Relaxed structures from a DFT study of B on Ge's site at the perfect screw dislocation in Ge (Fd-3m)

They can include metastable forms and reference structures, such as a clean host or a free molecule. Learned potentials proposed many of the starting structures, and made any amorphous part.

Carriers that the clean core traps (Ge576, charge -2), relaxed in r2SCAN:
576
Lattice="21.2816 -19.7002 2.0054 20.7081 19.7002 -2.014 0 0 16.0607" pbc="T T T"
Ge 30.173 10.253 -1.005
Ge 27.839 9.481 -0.77
Ge 13.866 6.902 -0.658
Ge 13.874 9.36 -0.722
Ge 25.522 6.195 -0.559
Ge 16.19 10.205 -0.582
Ge 23.175 10.287 -0.564
Ge 16.189 12.665 -0.552
Ge 25.489 13.593 -0.604
Ge 18.554 6.137 -0.486
Ge 20.868 6.983 -0.475
Ge 20.859 9.442 -0.518
Ge 23.169 12.748 -0.513
Ge 18.503 13.508 -0.47
Ge 18.586 3.68 -0.337
Ge 18.479 15.966 -0.331
Ge 20.783 16.824 -0.309
Ge 20.718 19.279 -0.054
Ge 16.446 0.379 -0.032
Ge 40.813 0.405 0.003
Ge 14.188 -0.476 0.054
Ge 5.837 0.48 0.1
Ge 30.068 0.55 0.284
Ge 25.752 -3.662 0.404
Ge 14.116 -2.94 0.369
Ge 5.709 2.925 0.379
Ge 36.068 3.621 0.391
Ge 33.756 2.75 0.524
Ge 28.07 -2.815 0.555
Ge 8.042 3.671 0.623
Ge 11.826 -6.296 0.743
Ge 11.837 -3.876 0.658
Ge 8.046 6.15 0.732
Ge 30.461 -6.971 0.873
Ge 31.351 6.969 0.881
Ge 10.36 9.418 1.009
Ge 31.358 9.429 0.952
Ge 9.472 -6.988 1.08
Ge 10.361 6.952 1.089
Ge 32.777 -6.169 1.229
Ge 28.997 6.276 1.219
Ge 12.697 10.192 1.238
Ge 32.781 -3.69 1.338
Ge 28.987 3.855 1.303
Ge 26.677 10.291 1.289
Ge 26.676 12.76 1.35
Ge 7.066 -2.768 1.438
Ge 12.753 2.796 1.406
Ge 15.052 6.105 1.4
Ge 17.364 9.401 1.443
Ge 24.35 9.473 1.426
Ge 15.014 13.482 1.443
Ge 22.042 6.168 1.541
Ge 17.371 6.942 1.494
Ge 24.357 7.013 1.459
Ge 19.681 10.244 1.489
Ge 19.671 12.702 1.532
Ge 21.984 13.548 1.52
Ge 4.753 -3.639 1.571
Ge 35.114 -2.943 1.583
Ge 26.708 2.92 1.593
Ge 15.07 3.643 1.558
Ge 10.753 -0.57 1.674
Ge 19.76 2.857 1.706
Ge 22.066 3.708 1.683
Ge 21.951 16.005 1.667
Ge 34.987 -0.497 1.862
Ge 26.637 0.457 1.91
Ge 17.54 -0.453 2.037
Ge 24.379 -0.397 1.994
Ge 2.292 0.44 1.99
Ge 12.97 0.369 1.97
Ge 19.841 0.403 1.983
Ge 37.303 0.373 1.982
Ge 6.966 -0.34 2.133
Ge 20.04 -16.84 2.272
Ge 22.344 -15.984 2.293
Ge 22.237 -3.698 2.299
Ge 17.595 -2.91 2.273
Ge 24.542 -2.844 2.342
Ge 37.255 2.823 2.348
Ge 22.32 -13.525 2.432
Ge 19.955 -7 2.437
Ge 22.269 -6.155 2.448
Ge 15.289 -3.757 2.378
Ge 4.541 3.745 2.391
Ge 17.654 -12.766 2.475
Ge 24.634 -12.682 2.513
Ge 17.647 -10.305 2.526
Ge 24.633 -10.222 2.543
Ge 19.964 -9.46 2.48
Ge 15.3 -6.213 2.522
Ge 15.334 -13.61 2.566
Ge 26.956 -6.92 2.62
Ge 10.624 -2.899 2.603
Ge 12.984 -9.499 2.732
Ge 26.949 -9.378 2.683
Ge 12.988 -7.048 2.738
Ge 29.314 -3.65 2.692
Ge 32.546 3.64 2.661
Ge 29.294 -6.123 2.817
Ge 9.198 3.007 2.756
Ge 32.543 6.107 2.81
Ge 30.098 0.598 2.934
Ge 9.1 0.597 3.048
Ge 30.176 10.266 3.015
Ge 33.982 -7.054 3.235
Ge 8.3 -6.127 3.157
Ge 30.198 3.008 3.227
Ge 11.548 6.112 3.167
Ge 8.317 -3.655 3.286
Ge 11.548 3.642 3.318
Ge 27.844 7.019 3.29
Ge 13.866 9.397 3.3
Ge 27.845 9.48 3.276
Ge 31.625 -2.897 3.368
Ge 13.872 6.931 3.364
Ge 16.191 10.213 3.434
Ge 23.172 10.279 3.449
Ge 25.485 13.58 3.398
Ge 18.547 6.13 3.527
Ge 25.523 6.201 3.463
Ge 20.863 6.976 3.537
Ge 20.856 9.435 3.494
Ge 16.184 12.671 3.463
Ge 23.167 12.739 3.499
Ge 18.497 13.516 3.547
Ge 36.284 -3.76 3.588
Ge 3.547 -2.837 3.638
Ge 16.264 2.818 3.625
Ge 25.539 3.744 3.594
Ge 38.591 -2.913 3.698
Ge 23.237 2.893 3.713
Ge 18.575 3.67 3.675
Ge 18.473 15.976 3.688
Ge 20.777 16.827 3.711
Ge 38.537 -0.454 3.934
Ge 27.969 -0.341 3.863
Ge 3.38 -0.391 3.988
Ge 21.005 -0.42 4.021
Ge 16.308 0.37 3.99
Ge 23.288 0.439 3.99
Ge 33.971 0.368 3.995
Ge 40.837 0.403 3.99
Ge 20.695 19.281 3.989
Ge 13.989 -0.493 4.102
Ge 5.636 0.466 4.082
Ge 23.519 -16.806 4.274
Ge 18.861 -16.029 4.314
Ge 18.764 -3.73 4.298
Ge 21.07 -2.876 4.275
Ge 31.757 -0.572 4.301
Ge 21.147 -12.72 4.45
Ge 18.789 -6.188 4.437
Ge 25.745 -3.64 4.416
Ge 14.115 -2.941 4.384
Ge 5.707 2.927 4.395
Ge 36.065 3.64 4.42
Ge 18.831 -13.569 4.46
Ge 25.806 -13.499 4.525
Ge 21.14 -10.259 4.49
Ge 23.459 -9.416 4.535
Ge 16.475 -7.03 4.517
Ge 23.453 -6.953 4.483
Ge 28.06 -2.774 4.542
Ge 14.163 -12.79 4.624
Ge 16.479 -9.489 4.55
Ge 25.772 -6.107 4.58
Ge 11.783 -3.688 4.635
Ge 33.75 2.791 4.573
Ge 28.128 -12.685 4.695
Ge 14.164 -10.334 4.69
Ge 28.129 -10.228 4.707
Ge 11.781 -6.168 4.745
Ge 7.986 3.859 4.678
Ge 8.001 6.279 4.763
Ge 30.466 -6.986 4.893
Ge 31.356 6.951 4.886
Ge 30.458 -9.446 4.965
Ge 10.364 9.428 5.026
Ge 31.355 9.416 4.962
Ge 9.466 -6.97 5.106
Ge 10.357 6.968 5.098
Ge 32.822 -6.298 5.23
Ge 29.041 6.15 5.248
Ge 32.837 -3.878 5.314
Ge 12.694 10.209 5.284
Ge 26.659 10.315 5.302
Ge 7.073 -2.808 5.419
Ge 29.04 3.671 5.357
Ge 15.05 6.089 5.412
Ge 24.344 9.472 5.442
Ge 26.66 12.771 5.369
Ge 12.763 2.757 5.45
Ge 17.37 6.936 5.51
Ge 24.348 7.012 5.475
Ge 17.364 9.399 5.457
Ge 19.683 10.242 5.502
Ge 19.676 12.703 5.542
Ge 15.018 13.482 5.467
Ge 21.992 13.552 5.532
Ge 4.758 -3.659 5.573
Ge 35.115 -2.944 5.597
Ge 26.707 2.923 5.609
Ge 15.078 3.622 5.577
Ge 22.034 6.17 5.555
Ge 9.068 0.552 5.692
Ge 19.754 2.858 5.717
Ge 22.059 3.712 5.694
Ge 21.962 16.012 5.679
Ge 35.188 -0.482 5.91
Ge 26.832 0.476 5.892
Ge 17.535 -0.457 6.002
Ge 6.852 -0.386 5.997
Ge 24.514 -0.388 6.003
Ge 19.818 0.403 5.971
Ge 37.444 0.374 6.005
Ge 12.855 0.325 6.133
Ge 2.287 0.437 6.058
Ge 20.045 -16.844 6.282
Ge 22.349 -15.993 6.304
Ge 22.248 -3.687 6.318
Ge 17.587 -2.911 6.279
Ge 22.326 -13.533 6.445
Ge 15.284 -3.762 6.398
Ge 24.559 -2.836 6.368
Ge 37.277 2.82 6.355
Ge 4.538 3.743 6.404
Ge 17.656 -12.756 6.494
Ge 24.64 -12.688 6.529
Ge 17.651 -10.296 6.543
Ge 19.967 -9.452 6.498
Ge 19.96 -6.993 6.456
Ge 15.3 -6.219 6.529
Ge 22.276 -6.147 6.466
Ge 15.338 -13.598 6.594
Ge 24.632 -10.231 6.558
Ge 26.951 -6.95 6.627
Ge 9.198 2.878 6.623
Ge 12.977 -9.499 6.716
Ge 26.957 -9.415 6.691
Ge 12.979 -7.038 6.702
Ge 29.275 -3.661 6.674
Ge 32.506 3.637 6.706
Ge 29.275 -6.131 6.825
Ge 10.626 -3.024 6.765
Ge 32.523 6.109 6.835
Ge 31.725 -0.616 6.945
Ge 30.173 10.253 7.026
Ge 10.726 -0.614 7.06
Ge 8.28 -6.124 7.182
Ge 31.625 -3.026 7.236
Ge 11.528 6.105 7.175
Ge 33.977 -7.034 7.302
Ge 8.277 -3.657 7.332
Ge 11.509 3.632 7.3
Ge 27.834 7.031 7.255
Ge 13.874 9.36 7.309
Ge 27.839 9.482 7.261
Ge 30.199 2.881 7.389
Ge 13.867 6.902 7.372
Ge 16.19 10.205 7.449
Ge 25.488 13.593 7.426
Ge 18.554 6.137 7.544
Ge 25.522 6.196 7.471
Ge 20.859 9.442 7.512
Ge 23.175 10.287 7.466
Ge 16.189 12.665 7.478
Ge 23.169 12.748 7.517
Ge 36.282 -3.762 7.6
Ge 3.568 -2.84 7.644
Ge 25.534 3.739 7.615
Ge 20.868 6.983 7.555
Ge 18.504 13.507 7.561
Ge 38.585 -2.911 7.724
Ge 16.282 2.826 7.65
Ge 23.229 2.893 7.72
Ge 18.586 3.68 7.693
Ge 18.479 15.966 7.7
Ge 20.783 16.823 7.721
Ge 33.858 0.323 7.86
Ge 38.533 -0.457 8.003
Ge 3.521 -0.39 8.01
Ge 20.982 -0.421 8.01
Ge 27.854 -0.388 8.022
Ge 16.446 0.379 7.998
Ge 23.282 0.436 7.957
Ge 40.814 0.405 8.033
Ge 20.718 19.279 7.976
Ge 14.188 -0.476 8.084
Ge 5.837 0.48 8.131
Ge 23.513 -16.804 8.299
Ge 18.872 -16.022 8.326
Ge 18.757 -3.725 8.31
Ge 21.063 -2.875 8.287
Ge 30.07 0.551 8.317
Ge 25.752 -3.661 8.434
Ge 14.116 -2.939 8.4
Ge 5.709 2.925 8.409
Ge 36.069 3.62 8.421
Ge 18.839 -13.565 8.473
Ge 25.809 -13.499 8.549
Ge 21.152 -12.719 8.461
Ge 21.142 -10.261 8.503
Ge 23.459 -9.418 8.549
Ge 16.466 -7.031 8.534
Ge 23.452 -6.959 8.498
Ge 18.781 -6.185 8.452
Ge 14.146 -12.777 8.643
Ge 16.473 -9.49 8.567
Ge 25.772 -6.123 8.592
Ge 28.07 -2.815 8.585
Ge 33.756 2.751 8.554
Ge 14.146 -10.309 8.703
Ge 11.838 -3.876 8.688
Ge 8.042 3.671 8.653
Ge 28.123 -12.664 8.762
Ge 28.126 -10.21 8.754
Ge 11.826 -6.296 8.773
Ge 8.046 6.15 8.762
Ge 30.462 -6.971 8.903
Ge 31.351 6.97 8.911
Ge 30.463 -9.437 8.983
Ge 10.36 9.418 9.04
Ge 31.358 9.429 8.983
Ge 9.472 -6.988 9.111
Ge 10.362 6.952 9.119
Ge 28.997 6.277 9.249
Ge 32.778 -6.17 9.26
Ge 28.986 3.857 9.335
Ge 12.697 10.191 9.269
Ge 26.677 10.292 9.319
Ge 32.782 -3.69 9.369
Ge 12.753 2.796 9.437
Ge 15.052 6.105 9.43
Ge 26.676 12.76 9.38
Ge 7.065 -2.768 9.468
Ge 17.371 6.942 9.524
Ge 24.356 7.013 9.49
Ge 17.364 9.401 9.474
Ge 24.35 9.473 9.456
Ge 19.681 10.243 9.519
Ge 15.015 13.481 9.474
Ge 4.753 -3.639 9.601
Ge 35.114 -2.943 9.613
Ge 26.707 2.921 9.623
Ge 15.07 3.643 9.588
Ge 22.042 6.168 9.571
Ge 19.671 12.702 9.562
Ge 21.984 13.547 9.55
Ge 10.754 -0.57 9.704
Ge 19.76 2.858 9.736
Ge 22.066 3.708 9.713
Ge 21.951 16.005 9.698
Ge 34.988 -0.497 9.892
Ge 26.636 0.457 9.938
Ge 24.378 -0.397 10.024
Ge 2.292 0.439 10.02
Ge 12.97 0.369 10
Ge 19.84 0.403 10.013
Ge 37.303 0.373 10.013
Ge 17.54 -0.453 10.067
Ge 6.966 -0.34 10.163
Ge 20.04 -16.84 10.302
Ge 22.344 -15.983 10.323
Ge 22.237 -3.698 10.33
Ge 17.594 -2.91 10.303
Ge 15.289 -3.757 10.409
Ge 24.541 -2.844 10.373
Ge 37.255 2.823 10.379
Ge 4.541 3.745 10.422
Ge 22.32 -13.525 10.462
Ge 17.654 -12.766 10.506
Ge 24.634 -12.682 10.544
Ge 19.964 -9.46 10.51
Ge 19.955 -7 10.467
Ge 22.269 -6.155 10.479
Ge 15.334 -13.611 10.597
Ge 17.648 -10.305 10.557
Ge 24.633 -10.222 10.574
Ge 26.957 -6.92 10.65
Ge 15.301 -6.213 10.552
Ge 10.625 -2.899 10.634
Ge 26.95 -9.378 10.714
Ge 29.314 -3.65 10.723
Ge 32.545 3.64 10.691
Ge 12.984 -9.499 10.763
Ge 12.988 -7.048 10.768
Ge 29.295 -6.123 10.848
Ge 9.198 3.007 10.787
Ge 32.542 6.106 10.841
Ge 30.098 0.596 10.963
Ge 30.176 10.266 11.046
Ge 9.099 0.596 11.079
Ge 8.3 -6.127 11.187
Ge 11.548 6.112 11.197
Ge 33.983 -7.055 11.265
Ge 8.317 -3.655 11.316
Ge 30.197 3.005 11.258
Ge 11.548 3.642 11.348
Ge 27.844 7.02 11.32
Ge 13.866 9.397 11.331
Ge 27.845 9.481 11.306
Ge 31.625 -2.897 11.399
Ge 13.872 6.931 11.395
Ge 25.485 13.58 11.429
Ge 25.522 6.201 11.494
Ge 20.856 9.435 11.525
Ge 16.191 10.213 11.464
Ge 23.172 10.279 11.48
Ge 16.183 12.67 11.494
Ge 23.167 12.739 11.53
Ge 36.284 -3.761 11.619
Ge 25.538 3.744 11.625
Ge 18.547 6.13 11.557
Ge 20.863 6.976 11.567
Ge 18.497 13.516 11.578
Ge 38.591 -2.913 11.729
Ge 3.547 -2.837 11.668
Ge 16.264 2.818 11.655
Ge 23.236 2.893 11.743
Ge 18.575 3.67 11.705
Ge 18.473 15.976 11.719
Ge 20.777 16.827 11.741
Ge 27.968 -0.343 11.89
Ge 38.537 -0.454 11.965
Ge 3.38 -0.392 12.019
Ge 16.308 0.371 12.021
Ge 23.287 0.439 12.02
Ge 33.972 0.369 12.025
Ge 40.837 0.403 12.02
Ge 20.695 19.28 12.02
Ge 13.99 -0.493 12.132
Ge 21.004 -0.421 12.051
Ge 5.636 0.466 12.112
Ge 23.519 -16.806 12.304
Ge 18.86 -16.029 12.345
Ge 18.764 -3.73 12.328
Ge 21.07 -2.876 12.306
Ge 31.757 -0.571 12.328
Ge 25.745 -3.64 12.446
Ge 14.115 -2.941 12.414
Ge 5.707 2.926 12.425
Ge 18.831 -13.569 12.491
Ge 21.147 -12.72 12.48
Ge 21.14 -10.259 12.521
Ge 16.475 -7.03 12.547
Ge 23.453 -6.954 12.513
Ge 18.789 -6.188 12.468
Ge 36.065 3.641 12.451
Ge 25.806 -13.499 12.555
Ge 16.478 -9.49 12.58
Ge 23.459 -9.416 12.566
Ge 25.773 -6.107 12.61
Ge 28.06 -2.775 12.572
Ge 33.75 2.791 12.604
Ge 14.163 -12.79 12.654
Ge 28.128 -12.685 12.725
Ge 14.164 -10.334 12.72
Ge 28.129 -10.228 12.738
Ge 11.783 -3.688 12.665
Ge 7.986 3.859 12.708
Ge 11.781 -6.167 12.775
Ge 8.001 6.279 12.793
Ge 30.466 -6.986 12.924
Ge 31.356 6.952 12.917
Ge 30.458 -9.446 12.996
Ge 31.354 9.416 12.993
Ge 9.466 -6.97 13.136
Ge 10.357 6.967 13.128
Ge 10.364 9.428 13.057
Ge 32.822 -6.298 13.259
Ge 32.836 -3.878 13.345
Ge 29.041 6.15 13.278
Ge 12.694 10.209 13.315
Ge 26.659 10.316 13.333
Ge 7.073 -2.808 13.449
Ge 29.038 3.671 13.386
Ge 15.05 6.089 13.443
Ge 26.66 12.771 13.399
Ge 12.763 2.757 13.481
Ge 17.37 6.936 13.541
Ge 24.348 7.012 13.506
Ge 17.364 9.399 13.487
Ge 24.344 9.472 13.473
Ge 19.683 10.242 13.532
Ge 15.017 13.482 13.498
Ge 4.758 -3.659 13.603
Ge 35.115 -2.944 13.627
Ge 26.706 2.923 13.639
Ge 15.078 3.622 13.607
Ge 22.034 6.17 13.585
Ge 19.676 12.703 13.573
Ge 21.992 13.552 13.563
Ge 9.068 0.552 13.722
Ge 19.754 2.858 13.748
Ge 22.059 3.712 13.725
Ge 21.962 16.012 13.709
Ge 35.188 -0.483 13.941
Ge 26.833 0.475 13.92
Ge 17.536 -0.457 14.032
Ge 6.852 -0.386 14.027
Ge 24.514 -0.388 14.032
Ge 19.819 0.403 14.002
Ge 37.444 0.374 14.034
Ge 2.287 0.437 14.089
Ge 12.855 0.325 14.163
Ge 20.045 -16.844 14.312
Ge 22.35 -15.993 14.334
Ge 22.248 -3.687 14.348
Ge 17.587 -2.911 14.31
Ge 15.284 -3.762 14.428
Ge 24.559 -2.836 14.398
Ge 37.276 2.82 14.385
Ge 4.538 3.743 14.434
Ge 22.326 -13.533 14.475
Ge 17.656 -12.756 14.524
Ge 19.967 -9.452 14.528
Ge 19.96 -6.993 14.486
Ge 22.276 -6.147 14.496
Ge 15.338 -13.598 14.625
Ge 24.64 -12.688 14.559
Ge 17.651 -10.296 14.574
Ge 24.632 -10.231 14.588
Ge 15.3 -6.219 14.559
Ge 12.977 -9.498 14.746
Ge 26.957 -9.416 14.722
Ge 12.979 -7.038 14.732
Ge 26.952 -6.95 14.658
Ge 29.275 -3.661 14.705
Ge 9.198 2.878 14.654
Ge 32.505 3.636 14.736
Ge 10.626 -3.024 14.796
Ge 29.275 -6.131 14.855
Ge 32.523 6.108 14.865
Ge 31.726 -0.616 14.972
Ge 10.726 -0.614 15.091
Ge 8.28 -6.124 15.212
Ge 11.528 6.105 15.205
Ge 33.977 -7.034 15.332
Ge 31.625 -3.026 15.266
Ge 11.509 3.632 15.33
Ge 27.834 7.03 15.286
Ge 8.278 -3.657 15.362
Ge 30.198 2.879 15.416
Ge 36.282 -3.762 15.631
Ge 25.534 3.739 15.645
Ge 3.568 -2.84 15.675
Ge 16.282 2.826 15.681
Ge 38.585 -2.911 15.755
Ge 23.229 2.893 15.75
Ge 33.858 0.322 15.89
Ge 38.532 -0.457 16.033
Ge 3.521 -0.39 16.041
Ge 20.982 -0.421 16.041
Ge 23.283 0.435 15.987
Ge 27.851 -0.39 16.052
Ge 23.513 -16.805 16.33
Ge 18.757 -3.725 16.34
Ge 21.063 -2.875 16.317
Ge 18.871 -16.022 16.356
Ge 18.838 -13.565 16.503
Ge 21.152 -12.72 16.491
Ge 21.142 -10.261 16.534
Ge 23.452 -6.959 16.528
Ge 18.781 -6.185 16.482
Ge 25.808 -13.499 16.579
Ge 16.473 -9.49 16.597
Ge 23.459 -9.418 16.579
Ge 16.466 -7.031 16.564
Ge 25.772 -6.123 16.622
Ge 14.146 -12.777 16.673
Ge 14.145 -10.308 16.734
Ge 28.123 -12.664 16.792
Ge 28.126 -10.21 16.784
Ge 30.462 -9.437 17.013
